Relaxed structures: P-3m1 ZrS2(0001) on I-42m Cu2CdGeTe4(001)

10 cells of ZrS2(0001) on 3 of Cu2CdGeTe4(001), with [1-100] along [100]; the film is strained by +0.4% and −3.4% in the plane and +1.6% along its normal. The learned potential PET-MAD placed the film on the substrate, for up to three pairs of terminations. DFT then relaxed up to 6 Å on each side of the interface, with the rest of the substrate held and the rest of the film rigid, and the same atoms of each slab alone.

The interface (12 Cd, 24 Cu, 12 Ge, 80 S, 48 Te and 40 Zr atoms), relaxed in r2SCAN+rVV10:
216
Lattice="6.1527 0 0 0 18.458 0 0 0 60.48" pbc="T T F"
Cu 3.08 0.031 7.776
Te 4.927 1.585 7.817
Te 1.264 4.595 7.819
Cu 3.08 6.184 7.776
Te 4.927 7.737 7.817
Te 1.264 10.747 7.819
Cu 3.08 12.336 7.776
Te 4.927 13.89 7.817
Te 1.264 16.9 7.819
Cd 3.074 3.067 9.392
Cd 3.074 9.22 9.392
Cd 3.074 15.372 9.392
Ge 6.15 6.15 9.508
Ge 6.15 12.302 9.508
Ge 6.15 18.455 9.508
Te 1.471 1.457 11.117
Te 4.674 4.692 11.115
Te 1.471 7.609 11.117
Te 4.674 10.845 11.115
Te 1.471 13.762 11.117
Te 4.674 16.998 11.115
Cu 3.076 0 12.45
Cu 0 3.076 12.45
Cu 3.076 6.153 12.45
Cu 0 9.229 12.45
Cu 3.076 12.305 12.45
Cu 0 15.382 12.45
Te 4.527 1.626 13.79
Te 1.626 4.527 13.79
Te 4.527 7.779 13.79
Te 1.626 10.679 13.79
Te 4.527 13.931 13.79
Te 1.626 16.832 13.79
Cd 0 0 15.434
Ge 3.076 3.076 15.434
Cd 0 6.153 15.434
Ge 3.076 9.229 15.434
Cd 0 12.305 15.434
Ge 3.076 15.382 15.434
Te 1.626 1.626 17.078
Te 4.527 4.527 17.078
Te 1.626 7.779 17.078
Te 4.527 10.679 17.078
Te 1.626 13.931 17.078
Te 4.527 16.832 17.078
Cu 3.076 0 18.419
Cu 0 3.076 18.419
Cu 3.076 6.153 18.419
Cu 0 9.229 18.419
Cu 3.076 12.305 18.419
Cu 0 15.382 18.419
Te 4.702 1.45 19.759
Te 1.45 4.702 19.759
Te 4.702 7.603 19.759
Te 1.45 10.855 19.759
Te 4.702 13.756 19.759
Te 1.45 17.008 19.759
Ge 0 0 21.403
Cd 3.076 3.076 21.403
Ge 0 6.153 21.403
Cd 3.076 9.229 21.403
Ge 0 12.305 21.403
Cd 3.076 15.382 21.403
Te 1.45 1.45 23.047
Te 4.702 4.702 23.047
Te 1.45 7.603 23.047
Te 4.702 10.855 23.047
Te 1.45 13.756 23.047
Te 4.702 17.008 23.047
Cu 3.076 0 24.388
Cu 0 3.076 24.388
Cu 3.076 6.153 24.388
Cu 0 9.229 24.388
Cu 3.076 12.305 24.388
Cu 0 15.382 24.388
Te 4.55 1.616 25.708
Te 1.623 4.534 25.727
Te 4.552 7.755 25.725
Te 1.607 10.697 25.713
Te 4.528 13.927 25.711
Te 1.597 16.846 25.705
Ge 3.103 3.079 27.343
Ge 3.081 9.235 27.322
Ge 3.046 15.374 27.325
Cd 6.148 0.001 27.434
Cd 0.007 12.33 27.424
Cd 6.15 6.128 27.455
Te 1.846 1.491 28.969
Te 1.77 7.713 28.984
Te 4.385 10.782 28.97
Te 1.678 13.937 29.026
Te 4.309 16.947 28.957
Te 4.477 4.503 29.056
Cu 6.137 9.232 29.845
Cu 6.072 2.761 29.911
Cu 0.066 15.65 29.908
S 6.05 1.853 32.036
S 6.102 16.522 32.045
S 2.981 3.668 32.144
S 6.068 5.514 32.137
S 6.073 9.171 32.125
S 6.08 12.853 32.113
S 3.034 14.709 32.147
S 3.021 18.406 32.092
S 3.005 7.335 32.189
S 3.007 11.015 32.167
Zr 0.937 18.412 33.507
Zr 3.979 1.809 33.57
Zr 0.925 3.659 33.611
Zr 4.005 5.493 33.644
Zr 0.941 11.034 33.62
Zr 4.021 12.868 33.62
Zr 0.96 14.705 33.6
Zr 4.012 16.562 33.602
Zr 0.939 7.33 33.652
Zr 3.999 9.182 33.651
S 1.907 1.768 35.023
S 1.931 16.595 35.024
S 5.04 18.419 35.006
S 5 3.619 35.07
S 1.917 5.473 35.099
S 5.014 7.333 35.107
S 1.921 9.188 35.098
S 5.024 11.03 35.091
S 1.937 12.882 35.079
S 5.037 14.733 35.062
S 5.994 1.797 38.024
S 2.917 3.643 38.024
S 5.994 5.488 38.024
S 2.917 7.334 38.024
S 5.994 9.18 38.024
S 2.917 11.026 38.024
S 5.994 12.872 38.024
S 2.917 14.717 38.024
S 5.994 16.563 38.024
S 2.917 18.409 38.024
Zr 3.93 1.797 39.494
Zr 0.854 3.643 39.494
Zr 3.93 5.489 39.494
Zr 0.854 7.335 39.494
Zr 3.93 9.181 39.494
Zr 0.854 11.026 39.494
Zr 3.93 12.872 39.494
Zr 0.854 14.718 39.494
Zr 3.93 16.564 39.494
Zr 0.854 18.41 39.494
S 1.861 1.798 40.962
S 4.937 3.644 40.962
S 1.861 5.489 40.962
S 4.937 7.335 40.962
S 1.861 9.181 40.962
S 4.937 11.027 40.962
S 1.861 12.873 40.962
S 4.937 14.718 40.962
S 1.861 16.564 40.962
S 4.937 18.41 40.962
S 5.994 1.797 43.974
S 2.917 3.643 43.974
S 5.994 5.488 43.974
S 2.917 7.334 43.974
S 5.994 9.18 43.974
S 2.917 11.026 43.974
S 5.994 12.872 43.974
S 2.917 14.717 43.974
S 5.994 16.563 43.974
S 2.917 18.409 43.974
Zr 3.93 1.797 45.444
Zr 0.854 3.643 45.444
Zr 3.93 5.489 45.444
Zr 0.854 7.335 45.444
Zr 3.93 9.181 45.444
Zr 0.854 11.026 45.444
Zr 3.93 12.872 45.444
Zr 0.854 14.718 45.444
Zr 3.93 16.564 45.444
Zr 0.854 18.41 45.444
S 1.861 1.798 46.912
S 4.937 3.644 46.912
S 1.861 5.489 46.912
S 4.937 7.335 46.912
S 1.861 9.181 46.912
S 4.937 11.027 46.912
S 1.861 12.873 46.912
S 4.937 14.718 46.912
S 1.861 16.564 46.912
S 4.937 18.41 46.912
S 5.933 1.799 49.83
S 2.856 3.645 49.83
S 5.933 5.49 49.83
S 2.856 7.336 49.83
S 5.933 9.182 49.83
S 2.856 11.028 49.83
S 5.933 12.874 49.83
S 2.856 14.72 49.83
S 5.933 16.565 49.83
S 2.856 18.411 49.83
Zr 3.864 1.791 51.291
Zr 0.788 3.637 51.291
Zr 3.864 5.483 51.291
Zr 0.788 7.329 51.291
Zr 3.864 9.175 51.291
Zr 0.788 11.021 51.291
Zr 3.864 12.866 51.291
Zr 0.788 14.712 51.291
Zr 3.864 16.558 51.291
Zr 0.788 18.404 51.291
S 1.792 1.798 52.758
S 4.869 3.644 52.758
S 1.792 5.49 52.758
S 4.869 7.335 52.758
S 1.792 9.181 52.758
S 4.869 11.027 52.758
S 1.792 12.873 52.758
S 4.869 14.719 52.758
S 1.792 16.564 52.758
S 4.869 18.41 52.758

The strained slab of P-3m1 ZrS2(0001) alone (80 S and 40 Zr atoms), relaxed in r2SCAN+rVV10:
120
Lattice="6.1527 0 0 0 18.458 0 0 0 33.6" pbc="T T F"
S 6.079 1.805 6.51
S 3.003 3.65 6.511
S 6.079 5.494 6.509
S 3.004 7.341 6.508
S 6.079 9.188 6.508
S 3.003 11.034 6.508
S 6.08 12.88 6.509
S 3.003 14.726 6.511
S 6.079 16.57 6.511
S 3.004 18.416 6.51
Zr 4.009 1.801 7.978
Zr 0.934 3.647 7.979
Zr 4.01 5.493 7.978
Zr 0.933 7.338 7.972
Zr 4.009 9.184 7.976
Zr 0.933 11.03 7.974
Zr 4.01 12.876 7.976
Zr 0.934 14.722 7.979
Zr 4.01 16.568 7.981
Zr 0.932 18.414 7.972
S 1.942 1.806 9.439
S 5.018 3.653 9.44
S 1.942 5.5 9.438
S 5.019 7.345 9.437
S 1.941 9.189 9.436
S 5.019 11.035 9.437
S 1.942 12.88 9.438
S 5.018 14.726 9.44
S 1.941 16.574 9.439
S 5.019 18.419 9.439
S 6.003 1.797 12.359
S 2.927 3.643 12.359
S 6.003 5.489 12.359
S 2.927 7.335 12.359
S 6.003 9.181 12.359
S 2.927 11.026 12.359
S 6.003 12.872 12.359
S 2.927 14.718 12.359
S 6.003 16.564 12.359
S 2.927 18.41 12.359
Zr 3.939 1.798 13.828
Zr 0.863 3.644 13.828
Zr 3.939 5.489 13.828
Zr 0.863 7.335 13.828
Zr 3.939 9.181 13.828
Zr 0.863 11.027 13.828
Zr 3.939 12.873 13.828
Zr 0.863 14.718 13.828
Zr 3.939 16.564 13.828
Zr 0.863 18.41 13.828
S 1.87 1.798 15.297
S 4.946 3.644 15.297
S 1.87 5.49 15.297
S 4.946 7.336 15.297
S 1.87 9.181 15.297
S 4.946 11.027 15.297
S 1.87 12.873 15.297
S 4.946 14.719 15.297
S 1.87 16.565 15.297
S 4.946 18.41 15.297
S 6.003 1.797 18.309
S 2.927 3.643 18.309
S 6.003 5.489 18.309
S 2.927 7.335 18.309
S 6.003 9.181 18.309
S 2.927 11.026 18.309
S 6.003 12.872 18.309
S 2.927 14.718 18.309
S 6.003 16.564 18.309
S 2.927 18.41 18.309
Zr 3.939 1.798 19.778
Zr 0.863 3.644 19.778
Zr 3.939 5.489 19.778
Zr 0.863 7.335 19.778
Zr 3.939 9.181 19.778
Zr 0.863 11.027 19.778
Zr 3.939 12.873 19.778
Zr 0.863 14.718 19.778
Zr 3.939 16.564 19.778
Zr 0.863 18.41 19.778
S 1.87 1.798 21.247
S 4.946 3.644 21.247
S 1.87 5.49 21.247
S 4.946 7.336 21.247
S 1.87 9.181 21.247
S 4.946 11.027 21.247
S 1.87 12.873 21.247
S 4.946 14.719 21.247
S 1.87 16.565 21.247
S 4.946 18.41 21.247
S 5.942 1.799 24.164
S 2.865 3.645 24.164
S 5.942 5.491 24.164
S 2.865 7.337 24.164
S 5.942 9.183 24.164
S 2.865 11.028 24.164
S 5.942 12.874 24.164
S 2.865 14.72 24.164
S 5.942 16.566 24.164
S 2.865 18.412 24.164
Zr 3.874 1.792 25.625
Zr 0.797 3.638 25.625
Zr 3.874 5.484 25.625
Zr 0.797 7.329 25.625
Zr 3.874 9.175 25.625
Zr 0.797 11.021 25.625
Zr 3.874 12.867 25.625
Zr 0.797 14.713 25.625
Zr 3.874 16.558 25.625
Zr 0.797 18.404 25.625
S 1.802 1.798 27.092
S 4.878 3.644 27.092
S 1.802 5.49 27.092
S 4.878 7.336 27.092
S 1.802 9.182 27.092
S 4.878 11.027 27.092
S 1.802 12.873 27.092
S 4.878 14.719 27.092
S 1.802 16.565 27.092
S 4.878 18.411 27.092
